Relaxed structures: Fm-3m Pb(110) on I4/mcm Zr2Si(211)

8 cells of Pb(110) on 3 of Zr2Si(211), with [1-11] along [01-1]; the film is strained by −1.5% and −2.1% in the plane and +2.7% along its normal. The learned potential PET-MAD placed the film on the substrate, for up to three pairs of terminations. DFT then relaxed up to 6 Å on each side of the interface, with the rest of the substrate held and the rest of the film rigid, and the same atoms of each slab alone.

The interface (Pb56Si30Zr60), relaxed in r2SCAN+rVV10:
146
Lattice="-1.4788 8.3394 0 -16.124 0 0 0 0 38.4" pbc="T T F"
Si -11.539 1.375 7.281
Si -6.164 1.375 7.281
Si -0.789 1.375 7.281
Zr -14.278 5.224 7.586
Zr -8.903 5.224 7.586
Zr -3.529 5.224 7.586
Zr -14.261 1.847 7.941
Zr -8.887 1.847 7.941
Zr -3.512 1.847 7.941
Zr -17.041 7.318 7.851
Zr -11.666 7.318 7.851
Zr -6.291 7.318 7.851
Zr -11.679 3.989 8.298
Zr -6.304 3.989 8.298
Zr -0.929 3.989 8.298
Si -14.33 7.863 8.438
Si -8.955 7.863 8.438
Si -3.581 7.863 8.438
Si -15.669 5.917 9.813
Si -10.294 5.917 9.813
Si -4.92 5.917 9.813
Zr -11.462 1.396 10.059
Zr -6.088 1.396 10.059
Zr -0.713 1.396 10.059
Zr -14.26 3.541 10.357
Zr -8.885 3.541 10.357
Zr -3.511 3.541 10.357
Zr -12.978 6.415 10.483
Zr -7.603 6.415 10.483
Zr -2.229 6.415 10.483
Zr -14.259 0.209 10.821
Zr -8.884 0.209 10.821
Zr -3.509 0.209 10.821
Si -11.575 4.034 11.097
Si -6.2 4.034 11.097
Si -0.825 4.034 11.097
Si -12.877 2.134 12.381
Si -7.503 2.134 12.381
Si -2.128 2.134 12.381
Zr -15.549 5.95 12.621
Zr -10.174 5.95 12.621
Zr -4.799 5.95 12.621
Zr -12.967 8.082 12.954
Zr -7.593 8.082 12.954
Zr -2.218 8.082 12.954
Zr -15.565 2.621 13.1
Zr -10.19 2.621 13.1
Zr -4.815 2.621 13.1
Zr -12.984 4.752 13.433
Zr -7.609 4.752 13.433
Zr -2.235 4.752 13.433
Si -14.176 0.229 13.673
Si -8.801 0.229 13.673
Si -3.427 0.229 13.673
Si -16.968 6.668 14.917
Si -11.597 6.664 14.973
Si -6.229 6.673 14.981
Zr -12.785 2.144 15.205
Zr -2.019 2.141 15.188
Zr -7.393 2.152 15.202
Zr -15.593 4.287 15.548
Zr -10.214 4.301 15.555
Zr -4.844 4.296 15.557
Zr -14.289 7.138 15.686
Zr -8.921 7.144 15.729
Zr -3.539 7.139 15.705
Zr -15.59 0.947 15.974
Zr -10.204 0.95 15.956
Zr -4.828 0.945 15.988
Si -2.145 4.737 16.247
Si -12.901 4.755 16.248
Si -7.532 4.768 16.291
Si -3.434 2.868 17.445
Si -14.232 2.845 17.501
Si -8.838 2.87 17.466
Zr -16.895 6.697 17.642
Zr -11.59 6.685 17.803
Zr -6.174 6.703 17.815
Zr -12.829 0.444 18.09
Zr -2.041 0.523 18.113
Zr -7.453 0.479 18.154
Zr -11.523 3.342 18.221
Zr -6.135 3.34 18.239
Zr -0.754 3.414 18.319
Zr -14.353 5.433 18.529
Zr -3.543 5.455 18.522
Si -10.22 0.991 18.633
Zr -8.95 5.479 18.636
Si -15.519 0.956 18.693
Si -4.78 0.999 18.704
Pb -8.575 2.724 20.338
Pb -3.124 2.917 20.337
Pb -13.582 2.279 20.449
Pb -17.164 6.014 20.481
Pb -11.878 5.013 20.648
Pb -6.171 5.025 20.685
Pb -4.432 7.679 20.709
Pb -10.617 7.817 20.764
Pb -7.564 7.844 20.895
Pb -14.031 7.36 20.989
Pb -0.439 1.204 21.369
Pb -15.28 4.245 22.182
Pb -9.193 5.181 22.432
Pb -10.939 1.621 22.562
Pb -5.255 2.212 22.571
Pb -3.334 5.468 22.647
Pb -1.889 3.021 24.148
Pb -12.308 4.443 24.122
Pb -3.402 0.04 24.16
Pb -13.84 1.21 24.225
Pb -8.027 2.329 24.235
Pb -6.378 5.322 24.216
Pb -16.635 6.569 24.274
Pb -10.804 7.495 24.306
Pb -0.554 0.691 25.983
Pb -10.816 1.733 25.983
Pb -4.955 2.776 25.983
Pb -15.217 3.818 25.983
Pb -9.355 4.861 25.983
Pb -3.494 5.903 25.983
Pb -13.756 6.946 25.983
Pb -7.894 7.988 25.983
Pb -3.484 0.176 27.753
Pb -13.746 1.218 27.753
Pb -7.884 2.261 27.753
Pb -2.023 3.303 27.753
Pb -12.285 4.346 27.753
Pb -6.423 5.388 27.753
Pb -16.686 6.431 27.753
Pb -10.824 7.473 27.753
Pb -0.554 0.694 29.608
Pb -10.816 1.736 29.608
Pb -4.955 2.778 29.608
Pb -15.217 3.821 29.608
Pb -9.355 4.863 29.608
Pb -3.494 5.906 29.608
Pb -13.756 6.948 29.608
Pb -7.894 7.99 29.608
Pb -3.485 0.173 31.158
Pb -13.748 1.216 31.158
Pb -7.886 2.258 31.158
Pb -2.024 3.301 31.158
Pb -12.287 4.343 31.158
Pb -6.425 5.386 31.158
Pb -16.687 6.428 31.158
Pb -10.826 7.47 31.158

The strained slab of Fm-3m Pb(110) alone (Pb56), relaxed in r2SCAN+rVV10:
56
Lattice="-1.4788 8.3394 0 -16.124 0 0 0 0 24" pbc="T T F"
Pb -3.523 0.18 6.842
Pb -13.785 1.222 6.842
Pb -7.924 2.264 6.842
Pb -2.062 3.307 6.842
Pb -12.324 4.349 6.842
Pb -6.463 5.392 6.842
Pb -16.725 6.434 6.842
Pb -10.864 7.476 6.842
Pb -0.592 0.7 8.347
Pb -10.854 1.742 8.347
Pb -4.992 2.784 8.347
Pb -15.255 3.827 8.347
Pb -9.393 4.869 8.347
Pb -3.532 5.912 8.347
Pb -13.794 6.954 8.347
Pb -7.932 7.997 8.347
Pb -3.522 0.179 10.183
Pb -13.785 1.221 10.183
Pb -7.923 2.264 10.183
Pb -2.062 3.306 10.183
Pb -12.324 4.348 10.183
Pb -6.462 5.391 10.183
Pb -16.724 6.433 10.183
Pb -10.863 7.476 10.183
Pb -0.593 0.697 12.011
Pb -10.855 1.74 12.011
Pb -4.993 2.782 12.011
Pb -15.256 3.825 12.011
Pb -9.394 4.867 12.011
Pb -3.533 5.909 12.011
Pb -13.795 6.952 12.011
Pb -7.933 7.994 12.011
Pb -3.522 0.182 13.78
Pb -13.785 1.225 13.78
Pb -7.923 2.267 13.78
Pb -2.062 3.31 13.78
Pb -12.324 4.352 13.78
Pb -6.462 5.394 13.78
Pb -16.725 6.437 13.78
Pb -10.863 7.479 13.78
Pb -0.593 0.7 15.636
Pb -10.855 1.742 15.636
Pb -4.993 2.785 15.636
Pb -15.256 3.827 15.636
Pb -9.394 4.87 15.636
Pb -3.532 5.912 15.636
Pb -13.795 6.954 15.636
Pb -7.933 7.997 15.636
Pb -3.524 0.18 17.185
Pb -13.786 1.222 17.185
Pb -7.925 2.264 17.185
Pb -2.063 3.307 17.185
Pb -12.325 4.349 17.185
Pb -6.464 5.392 17.185
Pb -16.726 6.434 17.185
Pb -10.864 7.477 17.185
